Relaxed structures: Pnma Sr2Si(100) on Pnma YFeO3(110)

1 cell of Sr2Si(100) on 1 of YFeO3(110), with [010] along [001]; the film is strained by +2.6% and −1.6% in the plane and −0.2% along its normal. The learned potential PET-MAD placed the film on the substrate, for up to three pairs of terminations. DFT then relaxed up to 6 Å on each side of the interface, with the rest of the substrate held and the rest of the film rigid, and the same atoms of each slab alone.

The interface (20 Fe, 60 O, 12 Si, 24 Sr and 20 Y atoms), relaxed in r2SCAN+rVV10:
136
Lattice="5.2531 0 0 0 9.4075 0 0 0 60.48" pbc="T T F"
O 0.61 1.928 7.312
Y 5.139 4.022 7.324
O 2.923 3.968 7.424
O 4.502 6.119 7.769
Fe 2.839 5.56 8.49
Fe 0.044 0.779 8.564
O 0.977 4.454 9.129
Y 2.405 2.622 9.212
O 2.099 7.083 9.261
O 4.369 8.872 9.461
O 1.621 0.537 9.581
O 4.559 2.222 9.657
Y 5.238 6.773 9.748
O 3.607 4.76 10.067
Fe 2.664 8.552 10.447
Fe 5.207 3.838 10.718
O 1.542 2.841 11.273
Y 0.096 0.847 11.461
O 0.545 5.492 11.594
O 3.674 7.247 11.664
O 1.065 8.214 11.709
O 3.186 0.557 11.861
Y 2.707 5.218 12.059
O 4.205 3.188 12.246
Fe 2.627 2.211 12.821
Fe 0 6.915 12.821
O 1.009 1.217 13.445
Y 2.527 8.67 13.63
O 2.045 3.862 13.77
O 4.244 5.559 13.935
O 1.617 6.611 13.955
O 4.672 8.308 14.12
Y 5.154 3.5 14.261
O 3.636 1.546 14.445
Fe 0 0.551 15.069
Fe 2.627 5.255 15.069
O 1.617 8.965 15.693
Y 0.099 7.01 15.877
O 0.582 2.202 16.018
O 3.636 3.899 16.183
O 1.009 4.951 16.203
O 3.208 6.648 16.367
Y 2.726 1.84 16.508
O 4.244 9.293 16.692
Fe 0 3.595 17.317
Fe 2.627 8.299 17.317
O 1.009 7.305 17.941
Y 2.527 5.35 18.125
O 2.045 0.542 18.266
O 4.244 2.24 18.43
O 1.617 3.291 18.451
O 4.672 4.988 18.615
Y 5.154 0.18 18.756
O 3.636 7.633 18.94
Fe 2.627 1.935 19.564
Fe 0 6.639 19.564
O 1.617 5.645 20.189
Y 0.099 3.69 20.373
O 0.582 8.29 20.514
O 3.636 0.58 20.678
O 1.009 1.631 20.698
O 3.208 3.328 20.863
Y 2.726 7.928 21.004
O 4.244 5.974 21.188
Fe 0 0.276 21.812
Fe 2.627 4.979 21.812
O 1.009 3.985 22.436
Y 2.527 2.031 22.621
O 2.045 6.63 22.761
O 4.244 8.327 22.926
O 1.617 9.379 22.946
O 4.672 1.669 23.111
Y 5.154 6.268 23.252
O 3.636 4.314 23.436
Fe 5.248 3.333 24.032
Fe 2.632 8.011 24.065
O 1.582 2.325 24.661
Y 0.105 0.339 24.843
O 0.591 4.974 25.041
O 3.672 6.695 25.197
O 1.036 7.713 25.222
O 3.214 0.011 25.311
Y 2.742 4.668 25.525
O 4.184 2.689 25.602
Fe 2.618 1.67 26.198
Fe 0.049 6.386 26.385
O 1.059 0.697 26.866
Y 2.571 8.158 27.136
O 2.052 3.323 27.27
O 4.306 5.066 27.461
O 1.729 6.053 27.526
Y 5.151 2.896 27.584
O 4.706 7.825 27.678
O 3.72 0.929 27.788
Fe 0.127 0.031 28.595
Fe 2.681 4.655 28.589
O 3.801 3.306 29.324
O 1.741 8.586 29.268
O 0.666 1.797 29.369
Sr 0.026 6.4 29.473
Y 2.706 1.373 29.606
Sr 5.099 3.142 31.235
Si 2.322 4.971 31.303
Si 4.56 0.143 31.774
Sr 2.01 8.052 31.751
Sr 2.301 2.274 33.534
Sr 4.62 5.999 33.609
Sr 4.799 0.084 34.797
Si 4.767 3.178 35.523
Si 2.142 7.885 35.451
Sr 2.139 4.826 36.265
Sr 2.142 1.049 37.361
Sr 4.77 7.113 37.648
Sr 4.768 3.334 38.743
Si 2.141 4.979 39.486
Si 4.769 0.276 39.559
Sr 2.143 8.037 40.303
Sr 2.141 2.406 41.398
Sr 4.766 5.749 41.682
Sr 4.768 0.12 42.778
Si 2.142 7.885 43.524
Si 4.767 3.178 43.595
Sr 2.139 4.826 44.338
Sr 2.142 1.049 45.434
Sr 4.77 7.113 45.721
Sr 4.768 3.334 46.816
Si 4.769 0.276 47.632
Si 2.141 4.979 47.559
Sr 2.143 8.028 48.315
Sr 2.147 2.415 49.507
Sr 4.772 5.726 49.833
Sr 4.772 9.394 50.83
Si 2.146 7.928 51.458
Si 4.768 3.085 51.912
Sr 2.139 5.145 52.632
Sr 2.14 1.236 53.176

The strained slab of Pnma Sr2Si(100) alone (12 Si and 24 Sr atoms), relaxed in r2SCAN+rVV10:
36
Lattice="5.2531 0 0 0 9.4075 0 0 0 38.4" pbc="T T F"
Sr 4.692 6.93 7.562
Sr 4.695 3.031 8.041
Si 2.067 5.095 8.8
Si 4.693 0.245 9.289
Sr 2.067 8.182 9.891
Sr 2.07 2.447 10.846
Sr 4.696 5.76 11.252
Sr 4.694 0.156 12.408
Si 2.068 7.89 13.105
Si 4.693 3.183 13.177
Sr 2.065 4.831 13.919
Sr 2.068 1.054 15.015
Sr 4.696 7.119 15.302
Sr 4.694 3.339 16.397
Si 2.067 4.984 17.14
Si 4.695 0.282 17.213
Sr 2.069 8.043 17.957
Sr 2.067 2.411 19.052
Sr 4.692 5.754 19.336
Sr 4.694 0.126 20.433
Si 4.693 3.183 21.25
Si 2.068 7.89 21.178
Sr 2.065 4.831 21.992
Sr 2.068 1.054 23.088
Sr 4.696 7.119 23.375
Sr 4.694 3.339 24.47
Si 2.067 4.984 25.213
Si 4.695 0.282 25.286
Sr 2.069 8.034 25.969
Sr 2.073 2.421 27.162
Sr 4.698 5.731 27.488
Sr 4.698 9.399 28.484
Si 2.072 7.933 29.112
Si 4.694 3.09 29.566
Sr 2.065 5.15 30.286
Sr 2.066 1.242 30.83

The interface (20 Fe, 60 O, 12 Si, 24 Sr and 20 Y atoms), relaxed in r2SCAN+rVV10:
136
Lattice="5.2531 0 0 0 9.4075 0 0 0 60.48" pbc="T T F"
O 0.538 9.022 6.551
O 3.393 1.252 6.959
Y 2.548 8.656 7.028
O 3.698 6.58 7.103
Fe 5.028 0.721 7.753
Fe 2.511 5.604 8.04
O 1.206 4.359 8.227
Y 2.589 2.501 8.586
O 1.83 7.228 8.774
O 1.544 0.527 8.971
O 4.782 2.257 8.999
O 4.13 8.871 8.967
Y 4.962 6.833 9.054
O 3.693 4.801 9.336
Fe 0.086 3.873 9.943
Fe 2.529 8.58 10.049
O 1.642 2.903 10.642
Y 0.084 0.934 10.807
O 0.578 5.533 10.857
O 3.618 7.202 11.08
O 0.999 8.287 11.208
O 3.18 0.582 11.281
Y 2.74 5.135 11.43
O 4.251 3.189 11.58
Fe 2.627 2.211 12.215
Fe 0 6.915 12.215
O 1.009 1.217 12.839
Y 2.527 8.67 13.023
O 2.045 3.862 13.164
O 4.244 5.559 13.329
O 1.617 6.611 13.349
O 4.672 8.308 13.513
Y 5.154 3.5 13.654
O 3.636 1.546 13.838
Fe 0 0.551 14.463
Fe 2.627 5.255 14.463
O 1.617 8.965 15.087
Y 0.099 7.01 15.271
O 0.582 2.202 15.412
O 3.636 3.899 15.576
O 1.009 4.951 15.596
O 3.208 6.648 15.761
Y 2.726 1.84 15.902
O 4.244 9.293 16.086
Fe 0 3.595 16.71
Fe 2.627 8.299 16.71
O 1.009 7.305 17.335
Y 2.527 5.35 17.519
O 2.045 0.542 17.66
O 4.244 2.24 17.824
O 1.617 3.291 17.844
O 4.672 4.988 18.009
Y 5.154 0.18 18.15
O 3.636 7.633 18.334
Fe 2.627 1.935 18.958
Fe 0 6.639 18.958
O 1.617 5.645 19.582
Y 0.099 3.69 19.766
O 0.582 8.29 19.907
O 3.636 0.58 20.072
O 1.009 1.631 20.092
O 3.208 3.328 20.256
Y 2.726 7.928 20.397
O 4.244 5.974 20.582
Fe 0 0.276 21.206
Fe 2.627 4.979 21.206
O 1.009 3.985 21.83
Y 2.527 2.031 22.014
O 2.045 6.63 22.155
O 4.244 8.327 22.32
O 1.617 9.379 22.34
O 4.672 1.669 22.504
Y 5.154 6.268 22.645
O 3.636 4.314 22.829
Fe 0.013 3.322 23.445
Fe 2.631 8.033 23.467
O 1.656 2.347 24.076
Y 0.124 0.431 24.279
O 0.549 4.976 24.407
O 3.563 6.628 24.557
O 0.941 7.759 24.637
Y 2.692 4.537 24.834
O 3.235 9.382 24.815
O 4.306 2.627 25.067
Fe 5.112 6.359 25.701
Fe 2.745 1.622 25.808
O 1.069 0.738 26.396
Y 2.327 8.107 26.524
O 2.108 3.289 26.623
O 1.498 6.038 26.784
O 4.204 4.888 26.868
Y 0.009 2.887 27.117
O 4.346 7.577 27.153
O 3.812 1.127 27.415
Fe 2.473 4.803 27.826
Fe 5.112 9.261 27.814
O 1.234 8.208 28.55
Y 5.219 6.172 28.745
O 0.906 4.139 28.859
O 3.092 5.848 29.299
Sr 2.585 8.066 30.457
Sr 2.264 4.279 30.952
Si 0.053 6.396 32.044
Si 2.633 1.569 32.528
Sr 0.006 9.396 32.985
Sr 5.148 3.747 33.919
Sr 2.636 6.954 34.235
Sr 2.628 1.445 35.554
Si 0.007 9.185 36.217
Si 2.632 4.479 36.289
Sr 0.005 6.126 37.031
Sr 0.007 2.349 38.127
Sr 2.636 8.414 38.414
Sr 2.633 4.634 39.509
Si 2.634 1.577 40.325
Si 0.006 6.279 40.252
Sr 0.008 9.338 41.069
Sr 0.006 3.706 42.164
Sr 2.631 7.049 42.448
Sr 2.633 1.421 43.544
Si 0.007 9.185 44.29
Si 2.632 4.479 44.362
Sr 0.005 6.126 45.104
Sr 0.007 2.349 46.2
Sr 2.636 8.414 46.487
Sr 2.633 4.634 47.582
Si 0.006 6.279 48.325
Si 2.634 1.577 48.398
Sr 0.008 9.329 49.081
Sr 0.012 3.716 50.273
Sr 2.637 7.026 50.599
Sr 2.637 1.287 51.596
Si 0.011 9.228 52.224
Si 2.633 4.385 52.678
Sr 0.004 6.445 53.398
Sr 0.005 2.537 53.942
